Relaxed structures: I-42d CuAlTe2(103) on R-3m NiBr2(0001)

2 cells of CuAlTe2(103) on 12 of NiBr2(0001), with [010] along [1-100]; the film is strained by +4.9% and +0.9% in the plane and −2.5% along its normal. The learned potential PET-MAD placed the film on the substrate, for up to three pairs of terminations. DFT then relaxed up to 6 Å on each side of the interface, with the rest of the substrate held and the rest of the film rigid, and the same atoms of each slab alone.

The interface (24 Al, 72 Br, 24 Cu, 36 Ni and 48 Te atoms), relaxed in r2SCAN+rVV10:
204
Lattice="0 6.3097 0 -21.8573 0 0 0 0 50.4" pbc="T T F"
Br -18.214 0 6.688
Br -14.572 0 6.688
Br -10.929 0 6.688
Br -7.286 0 6.688
Br -3.643 0 6.688
Br 0 0 6.688
Br -20.036 3.155 6.688
Br -16.393 3.155 6.688
Br -12.75 3.155 6.688
Br -9.107 3.155 6.688
Br -5.464 3.155 6.688
Br -1.821 3.155 6.688
Ni -20.036 1.052 8.107
Ni -16.393 1.052 8.107
Ni -12.75 1.052 8.107
Ni -9.107 1.052 8.107
Ni -5.464 1.052 8.107
Ni -1.821 1.052 8.107
Ni -18.214 4.206 8.107
Ni -14.572 4.206 8.107
Ni -10.929 4.206 8.107
Ni -7.286 4.206 8.107
Ni -3.643 4.206 8.107
Ni 0 4.206 8.107
Br -18.214 2.103 9.526
Br -14.572 2.103 9.526
Br -10.929 2.103 9.526
Br -7.286 2.103 9.526
Br -3.643 2.103 9.526
Br 0 2.103 9.526
Br -20.036 5.258 9.526
Br -16.393 5.258 9.526
Br -12.75 5.258 9.526
Br -9.107 5.258 9.526
Br -5.464 5.258 9.526
Br -1.821 5.258 9.526
Br -20.036 1.052 12.759
Br -16.393 1.052 12.759
Br -12.75 1.052 12.759
Br -9.107 1.052 12.759
Br -5.464 1.052 12.759
Br -1.821 1.052 12.759
Br -18.214 4.206 12.759
Br -14.572 4.206 12.759
Br -10.929 4.206 12.759
Br -7.286 4.206 12.759
Br -3.643 4.206 12.759
Br 0 4.206 12.759
Ni -18.214 2.103 14.178
Ni -14.572 2.103 14.178
Ni -10.929 2.103 14.178
Ni -7.286 2.103 14.178
Ni -3.643 2.103 14.178
Ni 0 2.103 14.178
Ni -20.036 5.258 14.178
Ni -16.393 5.258 14.178
Ni -12.75 5.258 14.178
Ni -9.107 5.258 14.178
Ni -5.464 5.258 14.178
Ni -1.821 5.258 14.178
Br -18.214 0 15.597
Br -14.572 0 15.597
Br -10.929 0 15.597
Br -7.286 0 15.597
Br -3.643 0 15.597
Br 0 0 15.597
Br -20.036 3.155 15.597
Br -16.393 3.155 15.597
Br -12.75 3.155 15.597
Br -9.107 3.155 15.597
Br -5.464 3.155 15.597
Br -1.821 3.155 15.597
Br -18.209 2.096 18.835
Br -14.574 2.104 18.833
Br -10.927 2.108 18.832
Br -7.284 2.103 18.84
Br -3.651 2.105 18.833
Br 0.002 2.1 18.826
Br -20.032 5.261 18.833
Br -16.399 5.254 18.836
Br -12.752 5.251 18.826
Br -9.099 5.256 18.833
Br -5.465 5.259 18.839
Br -1.823 5.264 18.834
Ni -10.926 0 20.236
Ni -20.032 3.15 20.241
Ni -1.823 3.159 20.239
Ni -14.577 6.303 20.241
Ni -21.854 0.001 20.251
Ni -7.286 0.003 20.26
Ni -3.647 0.001 20.255
Ni -16.391 3.151 20.256
Ni -12.753 3.155 20.253
Ni -9.105 3.153 20.254
Ni -5.463 3.157 20.26
Ni -18.216 6.308 20.261
Br -12.759 1.033 21.642
Br -16.392 1.047 21.681
Br -20.039 1.052 21.68
Br -9.114 1.051 21.678
Br -5.464 1.054 21.683
Br -1.824 1.07 21.654
Br -21.845 4.196 21.652
Br -18.214 4.199 21.67
Br -14.57 4.204 21.679
Br -10.923 4.216 21.662
Br -7.287 4.211 21.677
Br -3.64 4.208 21.679
Te -11.993 2.599 24.845
Te -1.115 5.709 24.827
Te -7.838 2.493 25.382
Te -18.789 5.665 25.395
Cu -20.978 0.524 25.913
Cu -9.993 3.694 25.943
Te -14.545 5.866 26.246
Te -3.616 2.692 26.252
Cu -2.526 0.415 26.609
Cu -13.435 3.6 26.611
Al -16.95 0.488 26.665
Al -6.016 3.627 26.674
Al -12.41 1.096 26.856
Al -1.486 4.231 26.864
Te -21.191 2.678 27.278
Te -10.254 5.851 27.286
Cu -8.199 1.209 27.58
Cu -19.138 4.351 27.579
Te -17.104 2.677 28.099
Te -6.175 5.823 28.096
Cu -4.051 1.138 28.409
Cu -14.977 4.303 28.402
Te -12.922 2.651 29.018
Te -1.992 5.801 29.02
Al -21.701 1.074 29.294
Al -10.772 4.233 29.29
Te -8.717 2.587 29.734
Te -19.645 5.74 29.733
Al -17.587 1.038 30.148
Al -6.659 4.193 30.148
Te -4.514 2.653 30.515
Te -15.443 5.808 30.515
Cu -13.372 1.024 30.968
Cu -2.444 4.179 30.968
Te -0.345 2.67 31.359
Te -11.273 5.824 31.359
Cu -9.182 1.031 31.76
Cu -20.111 4.186 31.76
Te -18.053 2.635 32.206
Te -7.124 5.79 32.206
Al -4.991 1.04 32.559
Al -15.92 4.195 32.559
Te -13.828 2.616 32.981
Te -2.899 5.771 32.981
Al -0.793 1.038 33.388
Al -11.722 4.193 33.388
Te -9.578 2.653 33.754
Te -20.506 5.808 33.754
Cu -18.435 1.024 34.208
Cu -7.507 4.179 34.208
Te -5.408 2.67 34.598
Te -16.337 5.824 34.598
Cu -14.245 1.031 35
Cu -3.317 4.186 35
Te -1.259 2.635 35.446
Te -12.187 5.79 35.446
Al -10.054 1.04 35.798
Al -20.983 4.195 35.798
Te -18.891 2.616 36.22
Te -7.962 5.771 36.22
Al -5.856 1.038 36.627
Al -16.785 4.193 36.627
Te -14.641 2.653 36.993
Te -3.712 5.808 36.993
Cu -1.641 1.024 37.447
Cu -12.57 4.179 37.447
Te -10.471 2.67 37.837
Te -21.4 5.824 37.837
Cu -19.308 1.031 38.239
Cu -8.38 4.186 38.239
Te -6.314 2.645 38.678
Te -17.242 5.8 38.678
Al -15.123 1.065 39.026
Al -4.194 4.22 39.026
Te -2.128 2.606 39.439
Te -13.057 5.76 39.439
Al -11.028 1.076 39.894
Al -0.1 4.231 39.894
Te -19.709 2.771 40.179
Te -8.78 5.926 40.179
Cu -6.668 1.087 40.743
Cu -17.597 4.242 40.743
Te -15.545 2.642 41.091
Te -4.616 5.796 41.091
Al -20.073 0.626 41.546
Al -9.145 3.781 41.546
Cu -2.58 1.174 41.565
Cu -13.509 4.329 41.565
Te -11.423 2.663 41.94
Te -0.494 5.818 41.94
Al -15.794 0.464 42.547
Al -4.865 3.619 42.547
Te -7.249 2.581 42.822
Te -18.178 5.736 42.822
Te -3.042 2.461 43.72
Te -13.971 5.615 43.72

The strained slab of I-42d CuAlTe2(103) alone (24 Al, 24 Cu and 48 Te atoms), relaxed in r2SCAN+rVV10:
96
Lattice="0 6.3097 0 -21.8573 0 0 0 0 32" pbc="T T F"
Te -12.068 2.55 6.512
Te -1.141 5.705 6.509
Te -7.892 2.506 7.206
Te -18.824 5.662 7.205
Cu -21.038 0.513 7.669
Cu -10.106 3.666 7.671
Te -3.63 2.691 8.069
Te -14.56 5.846 8.069
Cu -2.493 0.406 8.347
Cu -13.428 3.56 8.345
Al -16.963 0.492 8.435
Al -6.032 3.647 8.436
Al -12.425 1.103 8.585
Al -1.496 4.259 8.584
Te -21.221 2.676 9.025
Te -10.293 5.829 9.025
Cu -8.236 1.155 9.371
Cu -19.163 4.312 9.37
Te -17.106 2.678 9.869
Te -6.177 5.834 9.87
Cu -4.024 1.112 10.184
Cu -14.954 4.267 10.184
Te -12.913 2.641 10.774
Te -1.984 5.796 10.775
Al -21.703 1.077 11.055
Al -10.775 4.231 11.055
Te -8.722 2.585 11.504
Te -19.651 5.74 11.504
Al -17.585 1.031 11.913
Al -6.656 4.186 11.913
Te -4.512 2.646 12.28
Te -15.44 5.801 12.28
Cu -13.37 1.017 12.733
Cu -2.441 4.172 12.733
Te -0.342 2.663 13.123
Te -11.271 5.817 13.123
Cu -9.179 1.024 13.525
Cu -20.108 4.178 13.525
Te -18.05 2.628 13.971
Te -7.121 5.783 13.971
Al -4.988 1.033 14.324
Al -15.917 4.188 14.324
Te -13.825 2.609 14.746
Te -2.896 5.764 14.746
Al -0.791 1.031 15.152
Al -11.719 4.186 15.152
Te -9.575 2.646 15.519
Te -20.503 5.801 15.519
Cu -18.433 1.017 15.973
Cu -7.504 4.172 15.973
Te -5.405 2.663 16.363
Te -16.334 5.817 16.363
Cu -14.243 1.024 16.764
Cu -3.314 4.178 16.764
Te -1.256 2.628 17.21
Te -12.184 5.783 17.21
Al -10.051 1.033 17.563
Al -20.98 4.188 17.563
Te -18.888 2.609 17.985
Te -7.96 5.764 17.985
Al -5.854 1.031 18.392
Al -16.782 4.186 18.392
Te -14.638 2.646 18.758
Te -3.709 5.801 18.758
Cu -1.638 1.017 19.212
Cu -12.567 4.172 19.212
Te -10.468 2.663 19.602
Te -21.397 5.817 19.602
Cu -19.306 1.024 20.004
Cu -8.377 4.178 20.004
Te -6.311 2.638 20.443
Te -17.24 5.793 20.443
Al -15.12 1.058 20.791
Al -4.191 4.213 20.791
Te -2.125 2.599 21.204
Te -13.054 5.753 21.204
Al -11.025 1.069 21.659
Al -0.097 4.224 21.659
Te -19.706 2.764 21.944
Te -8.777 5.919 21.944
Cu -6.665 1.08 22.508
Cu -17.594 4.235 22.508
Te -15.542 2.635 22.856
Te -4.614 5.79 22.856
Al -20.071 0.62 23.311
Cu -2.578 1.167 23.33
Al -9.142 3.774 23.311
Cu -13.506 4.322 23.33
Te -11.42 2.656 23.705
Te -0.491 5.811 23.705
Al -15.791 0.457 24.311
Al -4.862 3.612 24.311
Te -7.247 2.574 24.587
Te -18.175 5.729 24.587
Te -3.04 2.454 25.485
Te -13.968 5.609 25.485

The interface (24 Al, 72 Br, 24 Cu, 36 Ni and 48 Te atoms), relaxed in r2SCAN+rVV10:
204
Lattice="0 6.3097 0 -21.8573 0 0 0 0 50.4" pbc="T T F"
Br -18.214 0 6.711
Br -14.572 0 6.711
Br -10.929 0 6.711
Br -7.286 0 6.711
Br -3.643 0 6.711
Br 0 0 6.711
Br -20.036 3.155 6.711
Br -16.393 3.155 6.711
Br -12.75 3.155 6.711
Br -9.107 3.155 6.711
Br -5.464 3.155 6.711
Br -1.821 3.155 6.711
Ni -20.036 1.052 8.13
Ni -16.393 1.052 8.13
Ni -12.75 1.052 8.13
Ni -9.107 1.052 8.13
Ni -5.464 1.052 8.13
Ni -1.821 1.052 8.13
Ni -18.214 4.206 8.13
Ni -14.572 4.206 8.13
Ni -10.929 4.206 8.13
Ni -7.286 4.206 8.13
Ni -3.643 4.206 8.13
Ni 0 4.206 8.13
Br -18.214 2.103 9.549
Br -14.572 2.103 9.549
Br -10.929 2.103 9.549
Br -7.286 2.103 9.549
Br -3.643 2.103 9.549
Br 0 2.103 9.549
Br -20.036 5.258 9.549
Br -16.393 5.258 9.549
Br -12.75 5.258 9.549
Br -9.107 5.258 9.549
Br -5.464 5.258 9.549
Br -1.821 5.258 9.549
Br -20.036 1.052 12.782
Br -16.393 1.052 12.782
Br -12.75 1.052 12.782
Br -9.107 1.052 12.782
Br -5.464 1.052 12.782
Br -1.821 1.052 12.782
Br -18.214 4.206 12.782
Br -14.572 4.206 12.782
Br -10.929 4.206 12.782
Br -7.286 4.206 12.782
Br -3.643 4.206 12.782
Br 0 4.206 12.782
Ni -18.214 2.103 14.201
Ni -14.572 2.103 14.201
Ni -10.929 2.103 14.201
Ni -7.286 2.103 14.201
Ni -3.643 2.103 14.201
Ni 0 2.103 14.201
Ni -20.036 5.258 14.201
Ni -16.393 5.258 14.201
Ni -12.75 5.258 14.201
Ni -9.107 5.258 14.201
Ni -5.464 5.258 14.201
Ni -1.821 5.258 14.201
Br -18.214 0 15.62
Br -14.572 0 15.62
Br -10.929 0 15.62
Br -7.286 0 15.62
Br -3.643 0 15.62
Br 0 0 15.62
Br -20.036 3.155 15.62
Br -16.393 3.155 15.62
Br -12.75 3.155 15.62
Br -9.107 3.155 15.62
Br -5.464 3.155 15.62
Br -1.821 3.155 15.62
Br -7.293 2.106 18.85
Br -18.216 2.109 18.857
Br -14.569 2.106 18.856
Br -10.927 2.1 18.862
Br -3.637 2.103 18.854
Br 0 2.1 18.863
Br -16.395 5.248 18.851
Br -20.044 5.26 18.857
Br -12.741 5.254 18.855
Br -9.11 5.26 18.859
Br -5.463 5.268 18.852
Br -1.818 5.257 18.865
Ni -10.928 0 20.282
Ni -7.287 0.003 20.273
Ni -3.643 0.001 20.277
Ni 0 0.002 20.287
Ni -20.036 3.157 20.278
Ni -16.391 3.152 20.281
Ni -12.75 3.155 20.278
Ni -9.104 3.157 20.277
Ni -5.466 3.16 20.258
Ni -1.824 3.153 20.279
Ni -18.217 6.308 20.264
Ni -14.57 6.302 20.259
Br -16.391 1.03 21.671
Br -12.758 1.047 21.7
Br -20.031 1.054 21.702
Br -9.105 1.054 21.705
Br -5.465 1.075 21.67
Br -1.827 1.052 21.706
Br -18.216 4.211 21.693
Br -14.566 4.21 21.694
Br -10.928 4.206 21.703
Br -7.284 4.207 21.689
Br -3.642 4.204 21.696
Br 0 4.204 21.707
Te -16.487 2.751 24.905
Te -5.609 5.755 24.942
Te -12.182 2.674 25.541
Te -1.264 5.801 25.535
Al -14.549 1.631 25.913
Al -3.612 4.717 25.913
Te -8.013 2.646 26.429
Te -18.955 5.809 26.434
Al -10.282 1.49 26.839
Cu -5.984 1.03 26.913
Cu -16.914 4.224 26.94
Al -21.22 4.646 26.855
Te -14.781 5.745 27.344
Te -3.846 2.538 27.353
Cu -1.792 0.941 27.649
Cu -12.733 4.13 27.645
Te -21.578 2.477 28.197
Te -10.648 5.641 28.197
Al -19.32 1.043 28.529
Al -8.393 4.192 28.525
Te -17.307 2.677 29.009
Te -6.38 5.824 29.011
Al -15.234 1.05 29.39
Al -4.312 4.188 29.379
Te -13.107 2.617 29.741
Te -2.181 5.753 29.747
Cu -11.026 1.057 30.109
Cu -0.094 4.207 30.106
Te -8.959 2.599 30.591
Te -19.888 5.754 30.591
Cu -6.868 1.083 30.992
Cu -17.796 4.238 30.992
Te -4.81 2.634 31.439
Te -15.738 5.788 31.439
Al -2.677 1.073 31.791
Al -13.605 4.228 31.791
Te -0.585 2.653 32.213
Te -11.513 5.808 32.213
Al -20.336 1.076 32.62
Al -9.408 4.231 32.62
Te -18.192 2.615 32.986
Te -7.263 5.77 32.986
Cu -16.121 1.09 33.44
Cu -5.192 4.245 33.44
Te -14.022 2.599 33.83
Te -3.093 5.754 33.83
Cu -11.931 1.083 34.232
Cu -1.002 4.238 34.232
Te -9.873 2.634 34.678
Te -20.802 5.788 34.678
Al -7.74 1.073 35.03
Al -18.668 4.228 35.03
Te -5.648 2.653 35.453
Te -16.576 5.808 35.453
Al -3.542 1.076 35.859
Al -14.471 4.231 35.859
Te -1.397 2.615 36.226
Te -12.326 5.77 36.226
Cu -21.184 1.09 36.679
Cu -10.255 4.245 36.679
Te -19.085 2.599 37.069
Te -8.157 5.754 37.069
Cu -16.994 1.083 37.471
Cu -6.065 4.238 37.471
Te -14.936 2.634 37.917
Te -4.007 5.788 37.917
Al -12.803 1.073 38.27
Al -1.874 4.228 38.27
Te -10.711 2.653 38.692
Te -21.64 5.808 38.692
Al -8.654 1.026 39.127
Al -19.583 4.181 39.127
Te -6.529 2.622 39.433
Te -17.457 5.777 39.433
Cu -4.495 1 40.03
Cu -15.423 4.154 40.03
Te -2.333 2.594 40.309
Te -13.261 5.749 40.309
Cu -0.303 0.928 40.819
Cu -11.232 4.083 40.819
Te -20.074 2.57 41.139
Te -9.145 5.725 41.139
Al -17.921 1.028 41.609
Al -6.992 4.183 41.609
Al -13.373 1.629 41.734
Al -2.444 4.784 41.734
Cu -6.086 1.665 41.852
Cu -17.014 4.82 41.852
Te -15.782 2.568 42.143
Te -4.854 5.723 42.143
Cu -9.286 1.569 42.505
Cu -20.215 4.724 42.505
Te -11.516 2.732 42.994
Te -0.587 5.887 42.994
Te -7.383 2.757 43.695
Te -18.312 5.912 43.695

The strained slab of I-42d CuAlTe2(103) alone (24 Al, 24 Cu and 48 Te atoms), relaxed in r2SCAN+rVV10:
96
Lattice="0 6.3097 0 -21.8573 0 0 0 0 32" pbc="T T F"
Te -16.403 2.805 6.492
Te -5.476 5.959 6.493
Te -12.196 2.679 7.414
Te -1.268 5.832 7.415
Al -14.59 1.648 7.671
Al -3.663 4.803 7.671
Te -8.01 2.589 8.274
Te -18.937 5.743 8.274
Cu -5.941 0.933 8.643
Cu -16.868 4.087 8.643
Al -10.302 1.502 8.722
Al -21.23 4.656 8.722
Te -3.892 2.607 9.114
Te -14.821 5.762 9.114
Cu -1.845 1.021 9.477
Cu -12.773 4.176 9.476
Te -21.575 2.461 10.007
Te -10.646 5.616 10.007
Al -19.305 1.027 10.327
Al -8.377 4.182 10.327
Te -17.296 2.679 10.787
Te -6.368 5.834 10.787
Al -15.239 1.04 11.18
Al -4.311 4.195 11.18
Te -13.112 2.612 11.54
Te -2.184 5.767 11.541
Cu -11.021 1.053 11.894
Cu -0.093 4.208 11.894
Te -8.954 2.596 12.389
Te -19.883 5.751 12.389
Cu -6.863 1.08 12.791
Cu -17.792 4.235 12.791
Te -4.805 2.631 13.237
Te -15.734 5.786 13.237
Al -2.672 1.071 13.589
Al -13.601 4.226 13.589
Te -0.58 2.65 14.011
Te -11.509 5.805 14.011
Al -20.331 1.073 14.418
Al -9.403 4.228 14.418
Te -18.187 2.613 14.784
Te -7.258 5.767 14.784
Cu -16.116 1.087 15.238
Cu -5.188 4.242 15.238
Te -14.018 2.596 15.628
Te -3.089 5.751 15.628
Cu -11.926 1.08 16.03
Cu -0.998 4.235 16.03
Te -9.868 2.631 16.476
Te -20.797 5.786 16.476
Al -7.735 1.071 16.828
Al -18.664 4.226 16.828
Te -5.643 2.65 17.25
Te -16.572 5.805 17.25
Al -3.537 1.073 17.657
Al -14.466 4.228 17.657
Te -1.393 2.613 18.024
Te -12.322 5.767 18.024
Cu -21.18 1.087 18.477
Cu -10.251 4.242 18.477
Te -19.081 2.596 18.867
Te -8.152 5.751 18.867
Cu -16.989 1.08 19.269
Cu -6.061 4.235 19.269
Te -14.931 2.631 19.715
Te -4.003 5.786 19.715
Al -12.798 1.071 20.068
Al -1.87 4.226 20.068
Te -10.706 2.65 20.49
Te -21.635 5.805 20.49
Al -8.65 1.023 20.925
Al -19.578 4.178 20.925
Te -6.524 2.619 21.231
Te -17.453 5.774 21.231
Cu -4.49 0.997 21.828
Cu -15.419 4.152 21.828
Te -2.328 2.591 22.107
Te -13.257 5.746 22.107
Cu -0.298 0.925 22.617
Cu -11.227 4.08 22.617
Te -20.069 2.568 22.937
Te -9.141 5.723 22.937
Al -17.916 1.026 23.407
Al -6.988 4.181 23.407
Al -13.368 1.626 23.532
Al -2.439 4.781 23.532
Cu -6.081 1.663 23.65
Cu -17.01 4.818 23.65
Te -15.778 2.566 23.941
Te -4.849 5.721 23.941
Cu -9.282 1.567 24.303
Cu -20.21 4.721 24.303
Te -11.511 2.729 24.792
Te -0.583 5.884 24.792
Te -7.379 2.755 25.494
Te -18.307 5.91 25.494
